Relaxed structures from a DFT study of gaseous AlMe2(PH3); name: dimethyl(phosphine)aluminium

They can include metastable forms and fragments. An ion may have rearranged or come apart. Learned potentials proposed many of the starting structures.

The neutral form of AlMe2(PH3) (1 Al, 2 C, 9 H and 1 P atoms, doublet), relaxed in ωB97X-D3(BJ):
13
pbc="F F F"
Al -0.781 -0.267 0.148
C 0.205 -1.919 0.601
H 0.336 -2.596 -0.261
H -0.333 -2.492 1.376
H 1.207 -1.693 1.007
C -0.743 1.27 1.389
H -1.094 2.208 0.928
H -1.394 1.081 2.261
H 0.274 1.447 1.782
P 0.422 0.58 -1.845
H 0.367 -0.323 -2.924
H 1.762 1.024 -2.028
H -0.229 1.681 -2.435

The cation of AlMe2(PH3) (1 Al, 2 C, 9 H and 1 P atoms, charge +1, singlet), relaxed in ωB97X-D3(BJ):
13
pbc="F F F"
Al -0.152 -0.154 0.44
C 0.188 -2.037 0.555
H -0.405 -2.594 -0.191
H -0.065 -2.434 1.551
H 1.25 -2.267 0.36
C -0.82 1.368 1.394
H -1.706 1.794 0.891
H -1.112 1.105 2.423
H -0.065 2.171 1.451
P 0.572 0.616 -1.812
H 0.537 -0.335 -2.845
H 1.905 1.063 -1.859
H -0.129 1.705 -2.358

The anion of AlMe2(PH3) (1 Al, 2 C, 9 H and 1 P atoms, charge -1, singlet), relaxed in ωB97X-D3(BJ):
13
pbc="F F F"
Al -1.086 -0.331 -0.001
C 0.168 -1.818 0.648
H 0.388 -2.577 -0.128
H -0.335 -2.357 1.476
H 1.131 -1.443 1.047
C -0.727 1.151 1.369
H -1.037 2.155 1.022
H -1.327 0.936 2.276
H 0.332 1.21 1.692
P 0.466 0.592 -1.841
H 0.409 -0.283 -2.947
H 1.806 1.08 -2.164
H -0.188 1.685 -2.449
